Relaxed structures from a DFT study of these cases:
- pseudomorphic Zn on Rh(110)
- Zn (P63/mmc)

They can include metastable forms and reference structures, such as a clean host or a free molecule. Learned potentials proposed many of the starting structures, and made any amorphous part.

Whole layers (Rh11Zn, net moment 1.4 μB), relaxed in r2SCAN+rVV10 with the first 3 atoms held:
12
Lattice="2.6787 0 0 0 3.7882 0 0 0 35.4" pbc="T T F"
Rh 0 0 2
Rh 1.339 1.894 3.339
Rh 0 0 4.679
Rh 1.339 1.894 6.031
Rh 0 0 7.342
Rh 1.339 1.894 8.694
Rh 0 0 10.027
Rh 1.339 1.894 11.346
Rh 0 0 12.706
Rh 1.339 1.894 14.025
Rh 0 0 15.421
Zn 1.339 1.894 16.596

Whole layers (Rh11Zn), relaxed in PBEsol with the first 3 atoms held:
12
Lattice="2.673 0 0 0 3.7802 0 0 0 35.3253" pbc="T T F"
Rh 0 0 1.996
Rh 1.337 1.89 3.332
Rh 0 0 4.669
Rh 1.337 1.89 6.015
Rh 0 0 7.324
Rh 1.337 1.89 8.672
Rh 0 0 10.002
Rh 1.337 1.89 11.323
Rh 0 0 12.677
Rh 1.337 1.89 13.992
Rh 0 0 15.379
Zn 1.337 1.89 16.564

Whole layers (Rh11Zn), relaxed in rev-vdW-DF2 with the first 3 atoms held:
12
Lattice="2.6953 0 0 0 3.8117 0 0 0 35.6195" pbc="T T F"
Rh 0 0 2.012
Rh 1.348 1.906 3.36
Rh 0 0 4.708
Rh 1.348 1.906 6.067
Rh 0 0 7.385
Rh 1.348 1.906 8.744
Rh 0 0 10.086
Rh 1.348 1.906 11.416
Rh 0 0 12.782
Rh 1.348 1.906 14.111
Rh 0 0 15.508
Zn 1.348 1.906 16.717

Whole layers (Rh11Zn), relaxed in RPBE with the first 3 atoms held:
12
Lattice="2.725 0 0 0 3.8538 0 0 0 36.0131" pbc="T T F"
Rh 0 0 2.035
Rh 1.363 1.927 3.397
Rh 0 0 4.76
Rh 1.363 1.927 6.136
Rh 0 0 7.467
Rh 1.363 1.927 8.84
Rh 0 0 10.197
Rh 1.363 1.927 11.542
Rh 0 0 12.923
Rh 1.363 1.927 14.266
Rh 0 0 15.683
Zn 1.363 1.927 16.904

Whole layers (Rh11Zn2), relaxed in PBEsol with the first 3 atoms held:
13
Lattice="2.673 0 0 0 3.7802 0 0 0 35.3253" pbc="T T F"
Rh 0 0 1.996
Rh 1.337 1.89 3.332
Rh 0 0 4.669
Rh 1.337 1.89 6.014
Rh 0 0 7.327
Rh 1.336 1.89 8.666
Rh 2.673 0 10.004
Rh 1.336 1.89 11.328
Rh 2.673 0 12.673
Rh 1.336 1.89 14.001
Rh 2.672 0 15.367
Zn 1.336 1.89 16.64
Zn 2.672 0 17.97

Whole layers (Rh11Zn2), relaxed in rev-vdW-DF2 with the first 3 atoms held:
13
Lattice="2.6953 0 0 0 3.8117 0 0 0 35.6195" pbc="T T F"
Rh 0 0 2.012
Rh 1.348 1.906 3.36
Rh 0 0 4.708
Rh 1.348 1.906 6.066
Rh 0.001 0 7.388
Rh 1.349 1.906 8.738
Rh 0.002 0 10.087
Rh 1.35 1.906 11.421
Rh 0.003 0 12.78
Rh 1.351 1.906 14.115
Rh 0.003 0 15.504
Zn 1.351 1.906 16.765
Zn 0.003 0 18.171

Whole layers (Rh11Zn2), relaxed in RPBE with the first 3 atoms held:
13
Lattice="2.725 0 0 0 3.8538 0 0 0 36.0131" pbc="T T F"
Rh 0 0 2.035
Rh 1.363 1.927 3.397
Rh 0 0 4.76
Rh 1.363 1.927 6.135
Rh 0.001 0 7.47
Rh 1.363 1.927 8.835
Rh 0.001 0 10.2
Rh 1.364 1.927 11.548
Rh 0.002 0 12.921
Rh 1.365 1.927 14.271
Rh 0.003 0 15.677
Zn 1.365 1.927 16.953
Zn 0.002 0 18.403

Whole layers (Rh11Zn2, net moment 1.4 μB), relaxed in r2SCAN+rVV10 with the first 3 atoms held:
13
Lattice="2.6787 0 0 0 3.7882 0 0 0 35.4" pbc="T T F"
Rh 0 0 2
Rh 1.339 1.894 3.339
Rh 0 0 4.679
Rh 1.339 1.894 6.032
Rh 2.678 0 7.349
Rh 1.338 1.894 8.691
Rh 2.677 0 10.032
Rh 1.338 1.894 11.357
Rh 2.677 0 12.705
Rh 1.337 1.894 14.04
Rh 2.676 0 15.413
Zn 1.337 1.894 16.681
Zn 2.676 0 18.004

Whole layers (Rh11Zn2, net moment 1.4 μB), relaxed in r2SCAN+rVV10 with the first 3 atoms held:
13
Lattice="2.6787 0 0 0 3.7882 0 0 0 35.4" pbc="T T F"
Rh 0 0 2
Rh 1.339 1.894 3.339
Rh 0 0 4.679
Rh 1.339 1.894 6.032
Rh 0 0 7.346
Rh 1.339 1.894 8.691
Rh 0 0 10.031
Rh 1.339 1.894 11.35
Rh 0 0 12.717
Rh 1.339 1.894 14.011
Rh 0 0 15.462
Zn 1.339 1.894 16.551
Zn 1.339 0 18.133

Whole layers (Rh11Zn2, net moment 1.4 μB), relaxed in r2SCAN+rVV10 with the first 3 atoms held:
13
Lattice="2.6787 0 0 0 3.7882 0 0 0 35.4" pbc="T T F"
Rh 0 0 2
Rh 1.339 1.894 3.339
Rh 0 0 4.679
Rh 1.339 1.894 6.035
Rh 0 0 7.346
Rh 1.339 1.894 8.694
Rh 0 0 10.034
Rh 1.339 1.894 11.36
Rh 0 0 12.703
Rh 1.339 1.894 14.047
Rh 0 0 15.337
Zn 0 1.894 16.919
Zn 1.339 0 17.723

Whole layers (Rh11Zn2, net moment 1.5 μB), relaxed in r2SCAN+rVV10 with the first 3 atoms held:
13
Lattice="2.6787 0 0 0 3.7882 0 0 0 35.4" pbc="T T F"
Rh 0 0 2
Rh 1.339 1.894 3.339
Rh 0 0 4.679
Rh 1.339 1.894 6.033
Rh 0 0 7.346
Rh 1.339 1.894 8.693
Rh 0 0 10.03
Rh 1.339 1.894 11.36
Rh 0 0 12.688
Rh 1.339 1.894 14.076
Rh 0 0 15.322
Zn 0 1.894 16.834
Zn 0 0 18.422

Whole layers (Rh11Zn3), relaxed in PBEsol with the first 3 atoms held:
14
Lattice="2.673 0 0 0 3.7802 0 0 0 35.3253" pbc="T T F"
Rh 0 0 1.996
Rh 1.337 1.89 3.332
Rh 0 0 4.669
Rh 1.337 1.89 6.016
Rh 0 0 7.319
Rh 1.336 1.89 8.67
Rh 2.672 0 10.002
Rh 1.336 1.89 11.319
Rh 2.672 0 12.687
Rh 1.336 1.89 13.996
Rh 2.673 0 15.387
Zn 1.336 1.89 16.566
Zn 2.671 0 18.069
Zn 1.334 1.89 19.302

Whole layers (Rh11Zn3), relaxed in rev-vdW-DF2 with the first 3 atoms held:
14
Lattice="2.6953 0 0 0 3.8117 0 0 0 35.6195" pbc="T T F"
Rh 0 0 2.012
Rh 1.348 1.906 3.36
Rh 0 0 4.708
Rh 1.348 1.906 6.069
Rh 0.001 0 7.381
Rh 1.349 1.906 8.743
Rh 0.002 0 10.087
Rh 1.35 1.906 11.414
Rh 0.003 0 12.795
Rh 1.351 1.906 14.114
Rh 0.003 0 15.522
Zn 1.351 1.906 16.709
Zn 0.004 0 18.228
Zn 1.352 1.906 19.556

Whole layers (Rh11Zn3), relaxed in RPBE with the first 3 atoms held:
14
Lattice="2.725 0 0 0 3.8538 0 0 0 36.0131" pbc="T T F"
Rh 0 0 2.035
Rh 1.363 1.927 3.397
Rh 0 0 4.76
Rh 1.362 1.927 6.138
Rh 2.725 0 7.463
Rh 1.362 1.927 8.839
Rh 0 0 10.2
Rh 1.362 1.927 11.54
Rh 2.724 0 12.937
Rh 1.362 1.927 14.271
Rh 2.724 0 15.693
Zn 1.362 1.927 16.901
Zn 0.001 0 18.453
Zn 1.364 1.927 19.832

Whole layers (Rh11Zn3, net moment 1.2 μB), relaxed in r2SCAN+rVV10 with the first 3 atoms held:
14
Lattice="2.6787 0 0 0 3.7882 0 0 0 35.4" pbc="T T F"
Rh 0 0 2
Rh 1.339 1.894 3.339
Rh 0 0 4.679
Rh 1.34 1.894 6.033
Rh 0 0 7.338
Rh 1.34 1.894 8.693
Rh 0.001 0 10.028
Rh 1.34 1.894 11.339
Rh 0.001 0 12.723
Rh 1.34 1.894 14.006
Rh 0.001 0 15.477
Zn 1.338 1.894 16.514
Zn 1.364 0 18.114
Zn 0.023 1.894 19.073

Whole layers (Rh11Zn3, net moment 1.2 μB), relaxed in r2SCAN+rVV10 with the first 3 atoms held:
14
Lattice="2.6787 0 0 0 3.7882 0 0 0 35.4" pbc="T T F"
Rh 0 0 2
Rh 1.339 1.894 3.339
Rh 0 0 4.679
Rh 1.339 1.894 6.034
Rh 0 0 7.341
Rh 1.339 1.894 8.692
Rh 0 0 10.03
Rh 1.339 1.894 11.344
Rh 0 0 12.724
Rh 1.339 1.894 14.013
Rh 0 0 15.483
Zn 1.339 1.894 16.527
Zn 1.339 0 18.025
Zn 1.339 1.894 19.666

Whole layers (Rh11Zn3, net moment 1.2 μB), relaxed in r2SCAN+rVV10 with the first 3 atoms held:
14
Lattice="2.6787 0 0 0 3.7882 0 0 0 35.4" pbc="T T F"
Rh 0 0 2
Rh 1.339 1.894 3.339
Rh 0 0 4.679
Rh 1.34 1.894 6.033
Rh 0 0 7.336
Rh 1.34 1.894 8.692
Rh 0.001 0 10.027
Rh 1.34 1.894 11.343
Rh 0.001 0 12.718
Rh 1.34 1.894 14.03
Rh 0.001 0 15.43
Zn 1.341 1.894 16.597
Zn 0.006 0 18.109
Zn 1.346 1.894 19.322

Whole layers (Rh11Zn3, net moment 1.3 μB), relaxed in r2SCAN+rVV10 with the first 3 atoms held:
14
Lattice="2.6787 0 0 0 3.7882 0 0 0 35.4" pbc="T T F"
Rh 0 0 2
Rh 1.339 1.894 3.339
Rh 0 0 4.679
Rh 1.339 1.894 6.035
Rh 0 0 7.341
Rh 1.339 1.894 8.695
Rh 0 0 10.03
Rh 1.339 1.894 11.357
Rh 0 0 12.705
Rh 1.339 1.894 14.055
Rh 0 0 15.337
Zn 0 1.894 16.852
Zn 1.339 0 17.805
Zn 1.339 1.894 19.62

Whole layers (Rh11Zn3, net moment 1.2 μB), relaxed in r2SCAN+rVV10 with the first 3 atoms held:
14
Lattice="2.6787 0 0 0 3.7882 0 0 0 35.4" pbc="T T F"
Rh 0 0 2
Rh 1.339 1.894 3.339
Rh 0 0 4.679
Rh 1.339 1.894 6.034
Rh 0 0 7.335
Rh 1.339 1.894 8.693
Rh 0 0 10.027
Rh 1.339 1.894 11.353
Rh 0 0 12.702
Rh 1.339 1.894 14.073
Rh 0 0 15.317
Zn 0 1.894 16.781
Zn 0 0 18.398
Zn 1.339 1.894 19.375

Whole layers (Rh11Zn3, net moment 1.3 μB), relaxed in r2SCAN+rVV10 with the first 3 atoms held:
14
Lattice="2.6787 0 0 0 3.7882 0 0 0 35.4" pbc="T T F"
Rh 0 0 2
Rh 1.339 1.894 3.339
Rh 0 0 4.679
Rh 1.339 1.894 6.035
Rh 0 0 7.34
Rh 1.339 1.894 8.694
Rh 0 0 10.03
Rh 1.339 1.894 11.359
Rh 0 0 12.701
Rh 1.339 1.894 14.067
Rh 0 0 15.324
Zn 0 1.894 16.799
Zn 0 0 18.316
Zn 0 1.894 19.974

Whole layers (Rh11Zn, net moment 1.7 μB), relaxed in r2SCAN+rVV10 with the first 3 atoms held:
12
Lattice="2.6787 0 0 0 3.7882 0 0 0 35.4" pbc="T T F"
Rh 0 0 2
Rh 1.339 1.894 3.339
Rh 0 0 4.679
Rh 1.339 1.894 6.026
Rh 0 0 7.35
Rh 1.339 1.894 8.679
Rh 0 0 10.023
Rh 1.339 1.894 11.381
Rh 0 0 12.714
Rh 1.339 1.894 14.042
Zn 0 0 15.443
Rh 1.339 1.894 16.57

Whole layers (Rh11Zn), relaxed in PBEsol with the first 3 atoms held:
12
Lattice="2.673 0 0 0 3.7802 0 0 0 35.3253" pbc="T T F"
Rh 0 0 1.996
Rh 1.337 1.89 3.332
Rh 0 0 4.669
Rh 1.337 1.89 6.01
Rh 0 0 7.33
Rh 1.337 1.89 8.657
Rh 0 0 9.998
Rh 1.337 1.89 11.354
Rh 0 0 12.682
Rh 1.337 1.89 14.006
Zn 0 0 15.412
Rh 1.337 1.89 16.523

Whole layers (Rh11Zn), relaxed in rev-vdW-DF2 with the first 3 atoms held:
12
Lattice="2.6953 0 0 0 3.8117 0 0 0 35.6195" pbc="T T F"
Rh 0 0 2.012
Rh 1.348 1.906 3.36
Rh 0 0 4.708
Rh 1.348 1.906 6.062
Rh 0 0 7.392
Rh 1.348 1.906 8.73
Rh 0 0 10.082
Rh 1.348 1.906 11.449
Rh 0 0 12.789
Rh 1.348 1.906 14.123
Zn 0 0 15.546
Rh 1.348 1.906 16.669

Whole layers (Rh11Zn), relaxed in RPBE with the first 3 atoms held:
12
Lattice="2.725 0 0 0 3.8538 0 0 0 36.0131" pbc="T T F"
Rh 0 0 2.035
Rh 1.363 1.927 3.397
Rh 0 0 4.76
Rh 1.363 1.927 6.13
Rh 0 0 7.473
Rh 1.363 1.927 8.825
Rh 0 0 10.193
Rh 1.363 1.927 11.576
Rh 0 0 12.928
Rh 1.363 1.927 14.282
Zn 0 0 15.723
Rh 1.363 1.927 16.859
